Relaxed crystal structures

CoP2 (P21/c), no spin, relaxed in r2SCAN:
{"group": "P2_1/c", "cell": {"a": 5.52, "b": 5.523, "c": 5.586, "beta": 114.34}, "sites": [["Co", "4e", 0.2721, 0.0018, 0.2877], ["P", "4e", 0.3395, 0.372, 0.1813], ["P", "4e", 0.1576, 0.6262, 0.3673]]}
